Relaxed surfaces of RaIr2P2 (P3221)

Miller indices refer to the conventional cell with roughly a = 6.9 Å, c = 7.3 Å. A slab's termination, or an adsorbate's site, needn't be the most stable one. Unless it was free, the lattice is the bulk crystal's, which may come from another functional.

A (10-10) slab (12 Ir, 12 P and 6 Ra atoms), relaxed in r2SCAN with the first 13 atoms held:
30
Lattice="6.9253 0 0 0 7.3251 0 0 0 27.1167" pbc="T T F"
Ir 3.87 4.883 11.223
Ir 2.647 2.442 11.929
Ra 6.287 2.442 11.929
Ir 6.897 6.104 11.929
Ir 3.87 0 12.636
P 1.582 0.301 12.728
P 5.094 5.184 13.159
P 3.712 2.141 13.957
Ra 2.051 4.883 14.375
Ir 1.745 1.221 14.904
Ir 5.208 3.663 14.952
Ra 5.513 0 15.481
P 0.249 2.742 15.899
Ra 5.247 5.049 8.07
P 0.059 2.432 8.234
Ir 5.235 1.329 9.141
Ir 1.673 3.555 9.232
Ra 1.951 0.005 9.304
P 3.707 2.792 9.93
P 5.067 6.972 10.689
P 1.586 4.637 11.199
P 1.678 7.129 16.663
P 4.874 4.492 17.178
Ir 0.275 4.785 17.192
Ir 5.831 2.329 17.701
Ir 3.304 6.104 17.872
Ir 0.231 7.286 18.41
P 4.941 0.349 18.596
Ra 2.401 2.441 18.753
P 1.37 5.437 19.112

A (10-12) slab (24 Ir, 24 P and 12 Ra atoms), relaxed in r2SCAN with the first 26 atoms held:
60
Lattice="6.9253 0 0 0 14.0548 0 0 0 28.12" pbc="T T F"
P 3.712 1.859 11.697
Ir 1.745 3.147 11.989
Ra 5.513 9.723 12.264
P 1.632 5.47 12.353
Ir 3.435 6.999 12.497
Ir 2.647 14.027 12.497
Ra 6.287 14.027 12.497
P 1.632 8.528 12.642
Ra 5.513 4.276 12.73
Ir 1.745 10.852 13.005
P 3.712 12.139 13.298
P 1.582 1.769 13.908
Ir 0.408 7.033 13.907
Ir 3.87 1.847 14.213
P 5.044 7.111 14.212
P 0.249 10.796 14.822
Ir 5.208 12.083 15.115
Ra 2.051 4.604 15.39
P 5.094 0.352 15.478
Ir 6.897 1.881 15.623
Ra 2.824 8.908 15.623
Ir 6.11 8.908 15.623
P 5.094 3.41 15.767
Ra 2.051 13.212 15.856
Ir 5.208 5.733 16.131
P 0.249 7.021 16.423
P 6.486 3.067 8.191
Ir 4.478 11.861 8.331
P 5.977 10.261 8.626
P 0.502 6.753 8.686
Ra 1.822 0.505 8.807
Ir 5.711 8.15 9.047
Ra 2.957 4.751 9.06
Ra 2.318 9.426 9.297
Ir 6.206 5.013 9.484
P 5.077 13.74 9.488
Ir 6.745 12.125 9.744
Ir 5.218 1.93 9.932
P 0.239 3.128 10.347
P 5.058 6.813 10.773
Ir 3.836 12.283 10.815
Ir 0.506 6.969 11.096
P 1.574 12.197 11.129
Ir 3.969 1.911 17.024
P 5.037 10.737 16.991
P 1.595 2.067 17.347
Ir 0.374 10.651 17.305
P 3.702 5.752 17.773
Ir 1.755 6.95 18.188
Ir 3.283 10.81 18.376
Ir 2.743 3.867 18.636
P 1.614 9.195 18.632
Ra 5.78 13.508 18.823
Ir 2.248 0.73 19.073
Ra 6.42 4.129 19.06
Ra 5.285 8.375 19.313
P 3.964 2.127 19.434
P 2.514 12.673 19.494
Ir 1.016 11.074 19.789
P 3.024 5.813 19.929

A (20-21) slab (24 Ir, 24 P and 12 Ra atoms), relaxed in r2SCAN with the first 26 atoms held:
60
Lattice="6.9253 0 0 3.4626 15.8303 0 0 0 26.6454" pbc="T T F"
P 8.557 11.111 11.525
Ir 5.208 6.782 11.638
Ra 2.051 5.433 11.71
Ir 7.333 13.291 11.851
P 5.044 13.534 12.05
Ir 6.11 15.818 12.123
Ra 9.749 15.818 12.123
P 1.582 2.271 12.195
Ir 3.87 2.515 12.394
Ra 5.513 10.372 12.536
Ir 8.671 9.023 12.608
P 5.094 4.695 12.721
P 3.712 7.813 13.135
Ir 6.897 3.377 13.51
P 7.174 14.771 13.886
P 5.094 2.059 14.3
Ir 5.208 13.561 14.413
Ra 8.976 12.213 14.485
Ir 3.87 4.239 14.626
P 1.582 4.483 14.826
Ir 2.647 6.767 14.898
Ra 6.287 6.767 14.898
P 8.507 9.051 14.97
Ir 3.87 9.294 15.17
Ra 2.051 1.321 15.311
Ir 8.671 15.802 15.383
Ir 2.864 6.146 8.635
Ra 2.253 9.199 8.628
Ra 5.447 14.474 8.677
P 6.961 1.199 8.782
Ra 4.919 3.743 8.782
P 1.287 4.492 8.811
Ir 5.148 0.02 9.207
P 4.821 7.022 9.273
Ir 7.079 6.412 9.4
P 4.976 11.235 9.474
Ir 5.842 9.091 9.639
Ir 7.208 11.586 9.72
P 8.479 13.655 9.841
Ir 1.599 2.348 9.881
P 3.599 1.143 10.395
Ir 3.371 12.439 10.746
P 7.19 8.025 11.124
P 5.189 11.567 15.527
P 3.752 14.579 15.9
Ir 6.846 10.145 16.288
P 3.572 5.604 16.624
Ir 1.546 4.398 17.146
P 5.025 8.901 17.164
Ir 3.834 10.995 17.286
Ir 9.427 13.43 17.406
Ir 0.186 0.384 17.621
P 8.508 11.307 17.552
Ir 5.118 6.715 17.824
P 8.414 15.467 17.75
Ra 4.83 2.922 18.039
P 1.192 2.297 18.152
P 6.905 5.517 18.254
Ra 1.968 8.074 18.341
Ra 5.856 13.512 18.273

A (01-12) slab (24 Ir, 24 P and 12 Ra atoms), relaxed in r2SCAN:
60
Lattice="6.9253 0 0 0 14.0548 0 0 0 28.15" pbc="T T F"
P 4.584 7.778 7.983
Ra 5.801 4.739 8.319
P 0.395 13.889 8.308
P 1.185 9.842 8.528
Ir 3.356 9.459 8.865
Ir 1.58 12.043 9.047
Ir 6.538 8.262 9.228
Ra 2.976 1.543 9.303
P 1.301 6.751 9.37
Ir 6.339 1.338 9.566
Ra 5.236 11.892 9.795
Ir 3.583 6.912 9.958
Ir 1.804 4.782 10.332
P 0.407 3.059 10.754
P 4.883 8.802 10.759
P 1.75 12.834 11.11
P 3.915 4.832 11.195
P 5.23 0.857 11.606
Ra 1.859 9.475 11.674
Ir 0.64 0.649 11.898
Ir 5.356 3.192 11.98
Ra 6.485 6.432 12.47
Ir 3.612 13.449 12.462
Ir 2.825 6.244 12.66
Ir 5.184 9.584 12.97
Ir 0.589 12.162 13.074
P 5.213 11.928 13.238
Ra 2.233 3.033 13.384
P 3.737 7.941 13.877
P 1.82 13.963 13.911
P 5.283 3.938 14.239
P 0.274 9.959 14.273
Ra 5.696 0.813 14.766
P 1.75 5.973 14.912
Ir 4.051 5.739 15.076
Ir 1.721 8.317 15.18
Ir 6.287 11.657 15.49
Ir 0.15 4.451 15.688
Ra 3.022 11.469 15.68
Ir 1.893 0.654 16.17
Ir 4.102 3.197 16.252
P 1.767 2.989 16.544
Ra 5.322 8.426 16.476
P 5.212 5.067 17.04
P 0.452 13.069 16.955
P 3.87 0.787 17.396
P 1.421 9.098 17.391
Ir 5.266 13.119 17.818
Ir 0.12 10.988 18.192
Ra 1.773 6.008 18.355
Ir 2.876 2.508 18.584
Ra 6.439 2.303 18.848
P 4.763 11.15 18.78
Ir 3.075 9.639 18.922
Ir 5.042 5.857 19.103
Ir 6.818 8.441 19.285
P 4.648 8.059 19.622
P 3.858 4.012 19.842
Ra 2.338 13.162 19.832
P 1.122 10.123 20.167
